Relaxed structures from a DFT study of Si on W's site at the 1/2⟨111⟩ edge dislocation in W (Im-3m)

They can include metastable forms and reference structures, such as a clean host or a free molecule. Learned potentials proposed many of the starting structures, and made any amorphous part.

The defect in the dipole's cell (SiW608), relaxed in PBEsol with the first 427 atoms held:
609
Lattice="39.8148 0 0 0.4843 31.2347 -2.5757 0 0 7.7272" pbc="T T T"
W 0.711 15.689 -1.291
W 3.355 15.82 -1.294
W 16.659 15.759 -1.286
W 6.01 15.929 -1.294
W 14.012 15.882 -1.284
W 8.679 15.984 -1.291
W 11.351 15.967 -1.287
W 0.592 20.234 -1.29
W 3.272 20.339 -1.292
W 16.762 20.297 -1.286
W 5.967 20.417 -1.292
W 11.377 20.444 -1.288
W 14.076 20.389 -1.286
W 8.672 20.455 -1.29
W 0.388 24.712 -1.285
W 3.152 24.807 -1.289
W 16.925 24.777 -1.291
W 5.909 24.88 -1.291
W 8.663 24.918 -1.29
W 11.415 24.911 -1.289
W 14.168 24.861 -1.289
W 37.164 28.962 -1.287
W 40.011 29.091 -1.287
W 3.028 29.21 -1.289
W 17.08 29.177 -1.29
W 5.849 29.31 -1.29
W 14.257 29.289 -1.29
W 8.653 29.368 -1.291
W 11.45 29.361 -1.29
W 5.374 9.097 -0.057
W 7.901 9.272 -0.063
W 0.574 0.068 -0.001
W 17.627 0.074 -0.002
W 3.426 0.197 -0.001
W 14.772 0.211 -0.003
W 6.273 0.311 -0.003
W 11.928 0.324 0
W 9.102 0.365 -0.002
W 26.237 4.12 -0.001
W 29.012 4.095 0
W 31.789 4.123 0.001
W 23.455 4.192 0
W 34.573 4.195 0
W 20.657 4.295 0.002
W 37.372 4.295 -0.003
W 0.37 4.408 -0.006
W 17.84 4.415 0.005
W 3.21 4.536 -0.01
W 14.991 4.553 0.006
W 6.105 4.687 -0.01
W 12.079 4.715 -0.001
W 9.093 4.819 0
W 23.569 8.638 -0.002
W 26.292 8.576 -0.002
W 29.019 8.553 -0.001
W 31.748 8.574 0.001
W 34.474 8.634 0.002
W 20.855 8.729 0.001
W 37.193 8.722 -0.002
W 18.154 8.838 0.008
W 39.901 8.827 -0.008
W 2.76 8.949 -0.023
W 15.489 8.968 0.026
W 10.375 9.293 0.041
W 37.052 13.234 0.002
W 21.007 13.252 -0.003
W 18.364 13.384 -0.001
W 39.701 13.363 0
W 2.523 13.502 -0.004
W 15.731 13.528 0.002
W 5.157 13.643 -0.005
W 7.801 13.742 -0.004
W 13.098 13.666 0.002
W 10.452 13.753 0
W 39.592 17.923 -0.003
W 2.43 18.047 -0.005
W 5.097 18.148 -0.005
W 15.82 18.071 0.002
W 7.779 18.21 -0.003
W 10.468 18.217 0
W 13.151 18.166 0.002
W 39.41 22.452 0.003
W 2.308 22.552 -0.002
W 5.031 22.632 -0.004
W 15.933 22.578 -0.001
W 7.758 22.681 -0.003
W 10.486 22.687 -0.001
W 13.212 22.651 0
W 39.164 26.873 0.003
W 2.158 26.983 0
W 16.072 27.02 -0.002
W 4.952 27.076 -0.002
W 7.733 27.134 -0.003
W 10.508 27.145 -0.002
W 13.285 27.104 -0.001
W 21.919 31.124 0
W 36.119 31.087 -0.002
W 38.972 31.217 -0.001
W 12.895 9.13 0.063
W 7.845 6.914 1.249
W 25.276 1.925 1.288
W 28.078 1.872 1.288
W 30.875 1.887 1.288
W 22.458 2.027 1.288
W 33.685 1.962 1.288
W 36.509 2.071 1.286
W 19.623 2.152 1.289
W 39.346 2.193 1.285
W 2.385 2.325 1.284
W 16.77 2.29 1.288
W 13.895 2.44 1.286
W 5.261 2.468 1.286
W 8.141 2.579 1.282
W 11.014 2.568 1.288
W 28.098 6.325 1.287
W 30.85 6.332 1.288
W 22.591 6.436 1.289
W 25.346 6.362 1.287
W 33.605 6.383 1.288
W 19.829 6.534 1.292
W 36.365 6.465 1.286
W 17.058 6.646 1.3
W 39.13 6.564 1.281
W 2.091 6.674 1.271
W 4.908 6.789 1.259
W 14.248 6.765 1.31
W 11.331 6.902 1.325
W 25.418 10.831 1.284
W 28.12 10.79 1.286
W 30.826 10.796 1.288
W 33.528 10.847 1.29
W 22.728 10.913 1.284
W 36.219 10.936 1.29
W 20.054 11.022 1.287
W 38.894 11.047 1.287
W 17.401 11.149 1.293
W 1.731 11.175 1.279
W 4.355 11.326 1.27
W 14.775 11.3 1.302
W 6.958 11.479 1.267
W 9.565 11.543 1.288
W 12.173 11.461 1.306
W 38.766 15.598 1.287
W 1.592 15.734 1.284
W 17.539 15.714 1.289
W 14.896 15.844 1.292
W 4.239 15.86 1.281
W 12.24 15.945 1.29
W 6.899 15.955 1.283
W 9.57 15.986 1.287
W 1.483 20.271 1.284
W 4.169 20.369 1.283
W 6.868 20.435 1.285
W 12.278 20.431 1.289
W 14.973 20.361 1.29
W 9.574 20.457 1.287
W 1.309 24.746 1.289
W 4.072 24.835 1.286
W 15.086 24.836 1.286
W 6.828 24.898 1.285
W 9.58 24.921 1.286
W 12.332 24.899 1.287
W 38.115 29.006 1.289
W 1.141 29.131 1.288
W 18.025 29.135 1.285
W 3.97 29.246 1.286
W 6.786 29.336 1.285
W 12.383 29.343 1.285
W 15.196 29.255 1.286
W 9.586 29.374 1.285
W 3.644 8.994 2.544
W 6.228 9.16 2.504
W 8.746 9.3 2.54
W 18.579 0.028 2.575
W 1.525 0.112 2.575
W 4.377 0.238 2.574
W 15.724 0.166 2.573
W 7.218 0.338 2.571
W 12.874 0.291 2.574
W 10.042 0.362 2.574
W 27.163 4.106 2.575
W 29.937 4.099 2.576
W 32.716 4.143 2.576
W 24.384 4.164 2.575
W 35.505 4.226 2.575
W 21.591 4.258 2.577
W 38.308 4.331 2.572
W 1.313 4.449 2.568
W 18.781 4.373 2.579
W 15.946 4.505 2.583
W 4.167 4.583 2.566
W 7.089 4.737 2.574
W 13.058 4.661 2.581
W 10.076 4.81 2.566
W 24.476 8.614 2.573
W 27.2 8.563 2.574
W 29.928 8.555 2.576
W 32.656 8.59 2.577
W 21.758 8.696 2.575
W 35.381 8.661 2.577
W 19.052 8.8 2.581
W 38.098 8.755 2.572
W 0.982 8.865 2.564
W 16.375 8.921 2.593
W 13.754 9.07 2.625
W 11.222 9.255 2.642
W 35.28 13.158 2.579
W 19.244 13.339 2.574
W 37.936 13.276 2.577
W 0.766 13.408 2.574
W 16.608 13.479 2.577
W 3.401 13.55 2.571
W 13.976 13.623 2.578
W 6.037 13.683 2.571
W 11.336 13.732 2.577
W 8.685 13.758 2.573
W 0.66 17.966 2.572
W 16.705 18.033 2.577
W 3.317 18.084 2.57
W 14.043 18.138 2.578
W 5.99 18.174 2.571
W 8.675 18.219 2.573
W 11.364 18.205 2.576
W 0.498 22.487 2.577
W 16.838 22.548 2.574
W 3.215 22.581 2.572
W 14.12 22.63 2.576
W 5.939 22.653 2.572
W 8.667 22.688 2.573
W 11.395 22.68 2.575
W 40.102 26.911 2.577
W 3.09 27.016 2.574
W 17.005 26.986 2.572
W 5.88 27.1 2.573
W 8.658 27.144 2.573
W 11.433 27.137 2.574
W 14.212 27.08 2.574
W 37.07 31.13 2.574
W 20.015 31.216 2.575
W 3.022 6.712 3.841
W 5.87 6.835 3.829
W 5.223 11.382 3.842
W 7.826 11.514 3.846
W 26.212 1.9 3.864
W 29.01 1.869 3.864
W 31.81 1.906 3.864
W 23.399 1.989 3.863
W 34.625 1.996 3.863
W 20.57 2.109 3.864
W 37.454 2.111 3.861
W 0.48 2.236 3.86
W 17.724 2.243 3.864
W 3.342 2.372 3.86
W 14.856 2.39 3.862
W 6.223 2.512 3.862
W 11.973 2.532 3.86
W 9.099 2.584 3.859
W 26.263 6.345 3.862
W 29.015 6.322 3.863
W 31.768 6.345 3.864
W 23.51 6.408 3.863
W 34.524 6.407 3.863
W 20.75 6.499 3.866
W 37.286 6.497 3.86
W 0.238 6.599 3.854
W 17.984 6.607 3.872
W 15.193 6.724 3.884
W 8.96 6.919 3.85
W 12.319 6.864 3.899
W 26.318 10.813 3.861
W 29.022 10.786 3.862
W 31.728 10.808 3.864
W 23.624 10.882 3.859
W 34.427 10.874 3.866
W 20.943 10.983 3.861
W 37.113 10.971 3.865
W 18.283 11.105 3.866
W 39.78 11.088 3.86
W 2.609 11.222 3.852
W 15.648 11.246 3.874
W 13.041 11.413 3.883
W 10.437 11.53 3.874
W 39.646 15.643 3.862
W 18.419 15.668 3.863
W 2.473 15.778 3.858
W 15.778 15.802 3.867
W 5.124 15.897 3.857
W 13.127 15.916 3.867
W 7.788 15.974 3.86
W 10.46 15.981 3.864
W 39.518 20.195 3.863
W 2.377 20.306 3.859
W 15.868 20.331 3.865
W 5.068 20.395 3.859
W 7.77 20.447 3.861
W 13.178 20.412 3.865
W 10.476 20.453 3.863
W 39.28 24.678 3.868
W 2.231 24.778 3.863
W 16.005 24.808 3.861
W 4.99 24.859 3.861
W 7.746 24.911 3.861
W 10.498 24.919 3.862
W 13.25 24.882 3.862
W 39.063 29.049 3.864
W 18.971 29.092 3.86
W 2.086 29.171 3.863
W 16.137 29.217 3.861
W 4.91 29.28 3.861
W 13.319 29.319 3.861
W 7.72 29.356 3.861
W 10.518 29.371 3.861
W 16.676 0.12 5.149
W 5.325 0.277 5.149
W 13.822 0.253 5.149
W 8.161 0.356 5.148
W 36.438 4.259 5.149
W 39.246 4.369 5.146
W 2.259 4.491 5.142
W 5.133 4.634 5.141
W 11.078 4.768 5.137
W 25.384 8.593 5.149
W 39.001 8.79 5.146
W 1.873 8.905 5.135
W 4.513 9.043 5.108
W 7.064 9.223 5.073
W 20.125 13.295 5.148
W 1.645 13.455 5.149
W 4.278 13.598 5.146
W 6.918 13.717 5.147
W 38.711 17.879 5.149
W 1.544 18.008 5.147
W 4.206 18.118 5.146
W 6.884 18.195 5.147
W 4.122 22.608 5.147
W 6.848 22.669 5.148
W 17.939 26.949 5.147
W 6.806 27.119 5.148
W 9.583 27.148 5.149
W 15.141 27.052 5.149
W 39.438 0.025 5.15
W 2.475 0.155 5.151
W 10.984 0.347 5.151
W 25.311 4.14 5.151
W 28.088 4.098 5.151
W 30.863 4.108 5.152
W 22.524 4.224 5.152
W 33.644 4.167 5.151
W 19.72 4.334 5.154
W 16.896 4.459 5.158
W 14.028 4.606 5.156
W 8.095 4.783 5.159
W 28.11 8.556 5.15
W 30.838 8.562 5.152
W 33.565 8.611 5.153
W 22.663 8.666 5.15
W 36.287 8.69 5.151
W 19.952 8.763 5.154
W 17.263 8.878 5.163
W 14.616 9.017 5.187
W 12.057 9.2 5.225
W 9.556 9.3 5.156
W 36.167 13.195 5.154
W 38.819 13.319 5.152
W 17.486 13.431 5.151
W 14.854 13.577 5.154
W 12.218 13.703 5.154
W 9.568 13.762 5.15
W 17.589 17.992 5.153
W 14.932 18.106 5.154
W 9.572 18.221 5.15
W 12.259 18.189 5.153
W 1.403 22.52 5.151
W 15.027 22.606 5.151
W 9.577 22.69 5.15
W 12.304 22.668 5.151
W 38.225 26.834 5.155
W 1.223 26.947 5.152
W 4.022 27.047 5.15
W 12.358 27.123 5.15
W 35.168 31.045 5.15
W 20.968 31.17 5.151
W 38.021 31.173 5.15
W 27.145 1.883 6.44
W 29.943 1.875 6.44
W 32.746 1.932 6.439
W 24.338 1.955 6.439
W 35.567 2.032 6.438
W 21.515 2.067 6.44
W 18.675 2.197 6.44
W 38.399 2.151 6.436
W 1.431 2.28 6.436
W 15.814 2.339 6.439
W 4.301 2.42 6.437
W 12.933 2.49 6.436
W 7.182 2.55 6.436
W 10.057 2.582 6.439
W 27.181 6.332 6.438
W 29.933 6.325 6.439
W 24.428 6.383 6.439
W 32.686 6.362 6.44
W 35.444 6.435 6.438
W 21.671 6.467 6.441
W 38.208 6.53 6.435
W 1.163 6.636 6.426
W 18.907 6.569 6.446
W 3.961 6.749 6.413
W 6.849 6.882 6.393
W 27.219 10.799 6.437
W 29.924 10.788 6.439
W 32.629 10.825 6.441
W 21.835 10.947 6.436
W 24.52 10.855 6.435
W 35.324 10.903 6.442
W 38.005 11.008 6.439
W 0.849 11.131 6.433
W 19.167 11.063 6.44
W 16.523 11.196 6.447
W 3.483 11.273 6.424
W 6.089 11.435 6.417
W 8.694 11.537 6.429
W 37.886 15.553 6.44
W 16.128 6.685 6.456
W 13.293 6.811 6.466
W 10.273 6.922 6.451
W 13.906 11.357 6.457
W 11.304 11.501 6.455
W 19.298 15.622 -1.289
W 27.286 19.741 -1.309
W 29.88 19.716 -1.273
W 32.487 19.826 -1.264
W 24.688 19.885 -1.312
W 35.098 19.981 -1.273
W 22.074 20.051 -1.302
W 37.742 20.114 -1.283
W 19.429 20.183 -1.292
W 28.426 24.244 -1.349
W 25.331 24.42 -1.317
W 34.634 24.494 -1.262
W 22.481 24.556 -1.31
W 37.431 24.605 -1.276
W 19.694 24.676 -1.298
W 28.545 28.647 -1.289
W 25.678 28.738 -1.29
W 31.416 28.696 -1.287
W 34.298 28.826 -1.287
W 22.792 28.898 -1.29
W 19.925 29.045 -1.291
W 31.738 24.364 -1.242
W 26.534 22.023 -0.091
W 29.025 13.023 -0.001
W 23.663 13.136 -0.005
W 26.338 13.055 -0.003
W 31.713 13.051 0.002
W 34.389 13.127 0.003
W 26.377 17.538 -0.007
W 29.027 17.482 0.002
W 31.67 17.54 0.005
W 23.741 17.665 -0.007
W 34.31 17.656 0.005
W 21.11 17.814 -0.003
W 36.946 17.792 0.002
W 18.472 17.949 0.001
W 29.007 21.949 -0.012
W 23.982 22.222 -0.044
W 34.058 22.208 0.04
W 36.712 22.338 0.017
W 21.338 22.368 -0.02
W 18.645 22.482 -0.004
W 27.55 26.439 -0.002
W 30.509 26.457 -0.009
W 24.591 26.625 -0.007
W 33.466 26.612 0.006
W 21.712 26.781 -0.009
W 36.339 26.752 0.008
W 18.879 26.91 -0.005
W 27.612 30.89 -0.002
W 30.434 30.886 0.001
W 24.778 30.985 -0.002
W 33.271 30.967 0
W 31.497 22.029 0.095
W 25.468 15.325 1.284
W 28.135 15.266 1.287
W 30.809 15.272 1.29
W 22.818 15.442 1.283
W 33.471 15.354 1.293
W 36.121 15.469 1.291
W 20.177 15.576 1.286
W 28.153 19.706 1.279
W 30.757 19.743 1.314
W 25.545 19.817 1.262
W 33.358 19.874 1.313
W 22.945 19.996 1.272
W 35.976 20.027 1.3
W 20.313 20.14 1.281
W 38.626 20.155 1.29
W 17.654 20.261 1.288
W 29.703 24.303 1.319
W 26.307 24.362 1.254
W 32.732 24.414 1.319
W 23.422 24.515 1.263
W 35.571 24.53 1.31
W 20.62 24.638 1.275
W 38.356 24.641 1.296
W 17.849 24.745 1.283
W 26.637 28.695 1.285
W 29.5 28.652 1.29
W 32.374 28.735 1.285
W 23.754 28.844 1.287
W 35.255 28.872 1.289
W 20.878 28.998 1.286
W 27.345 21.959 2.493
W 24.837 22.161 2.514
W 27.234 13.038 2.573
W 29.922 13.027 2.576
W 24.554 13.105 2.571
W 32.608 13.07 2.579
W 21.891 13.211 2.572
W 27.258 17.506 2.571
W 29.908 17.492 2.581
W 24.623 17.623 2.572
W 32.552 17.573 2.582
W 35.189 17.701 2.581
W 21.989 17.764 2.572
W 37.827 17.837 2.576
W 19.353 17.906 2.576
W 22.225 22.323 2.554
W 34.931 22.254 2.61
W 19.547 22.446 2.567
W 37.607 22.377 2.585
W 28.541 26.407 2.58
W 31.524 26.518 2.573
W 25.575 26.555 2.571
W 22.667 26.732 2.568
W 34.433 26.663 2.584
W 37.283 26.793 2.582
W 19.82 26.87 2.57
W 25.726 30.945 2.573
W 28.555 30.877 2.575
W 31.378 30.906 2.578
W 34.22 31.005 2.575
W 22.876 31.073 2.575
W 29.802 21.949 2.658
W 32.328 22.104 2.651
W 23.819 19.94 3.845
W 27.342 24.269 3.847
W 24.373 24.468 3.837
W 21.55 24.597 3.849
W 26.357 15.297 3.859
W 29.027 15.259 3.863
W 31.696 15.297 3.867
W 23.7 15.399 3.859
W 34.355 15.389 3.868
W 21.057 15.531 3.86
W 37.003 15.512 3.865
W 29.021 19.7 3.874
W 26.43 19.788 3.85
W 31.62 19.784 3.893
W 34.224 19.933 3.885
W 21.197 20.098 3.856
W 36.858 20.071 3.872
W 18.542 20.222 3.862
W 30.796 24.342 3.897
W 33.691 24.456 3.896
W 36.505 24.568 3.88
W 18.77 24.711 3.857
W 27.59 28.663 3.858
W 30.458 28.661 3.868
W 24.714 28.791 3.861
W 33.338 28.779 3.864
W 21.834 28.948 3.862
W 36.212 28.918 3.865
W 25.445 13.078 5.148
W 22.777 13.173 5.147
W 25.496 17.572 5.145
W 22.865 17.716 5.146
Si 28.177 21.892 5.074
W 25.732 22.114 5.076
W 23.123 22.276 5.118
W 20.444 22.407 5.14
W 17.746 22.516 5.147
W 29.523 26.417 5.141
W 26.549 26.499 5.146
W 23.627 26.679 5.144
W 20.763 26.827 5.144
W 26.671 30.914 5.148
W 28.129 13.028 5.15
W 30.818 13.035 5.152
W 33.499 13.098 5.155
W 28.142 17.487 5.151
W 30.793 17.505 5.156
W 33.433 17.613 5.157
W 36.068 17.747 5.155
W 20.232 17.86 5.15
W 30.607 22.007 5.236
W 33.173 22.16 5.211
W 35.818 22.299 5.173
W 38.503 22.414 5.159
W 32.499 26.564 5.163
W 35.388 26.708 5.161
W 29.493 30.876 5.152
W 32.323 30.932 5.152
W 23.829 31.027 5.151
W 27.245 15.276 6.437
W 29.917 15.261 6.442
W 32.584 15.321 6.444
W 24.585 15.362 6.435
W 35.239 15.428 6.443
W 21.936 15.485 6.435
